Relaxed crystal structures

SnN2 (Pa-3), relaxed in r2SCAN+rVV10:
{"group": "Pa-3", "cell": {"a": 5.078}, "sites": [["Sn", "4a", 0, 0, 0], ["N", "8c", 0.4157, 0.4157, 0.4157]]}

CaBr2 (Pa-3), relaxed in r2SCAN+rVV10:
{"group": "Pa-3", "cell": {"a": 7.123}, "sites": [["Ca", "4a", 0, 0, 0], ["Br", "8c", 0.3457, 0.3457, 0.3457]]}

SrBr2 (Pa-3), relaxed in r2SCAN+rVV10:
{"group": "Pa-3", "cell": {"a": 7.472}, "sites": [["Sr", "4a", 0, 0, 0], ["Br", "8c", 0.3434, 0.3434, 0.3434]]}

EuBr2 (Pa-3), relaxed in r2SCAN+rVV10:
{"group": "Pa-3", "cell": {"a": 7.399}, "sites": [["Eu", "4a", 0, 0, 0], ["Br", "8c", 0.346, 0.346, 0.346]]}

BaSe2 (Pa-3), relaxed in r2SCAN+rVV10:
{"group": "Pa-3", "cell": {"a": 7.634}, "sites": [["Ba", "4a", 0, 0, 0], ["Se", "8c", 0.4099, 0.4099, 0.4099]]}

CaSe2 (Pa-3), relaxed in r2SCAN+rVV10:
{"group": "Pa-3", "cell": {"a": 6.942}, "sites": [["Ca", "4a", 0, 0, 0], ["Se", "8c", 0.4008, 0.4008, 0.4008]]}
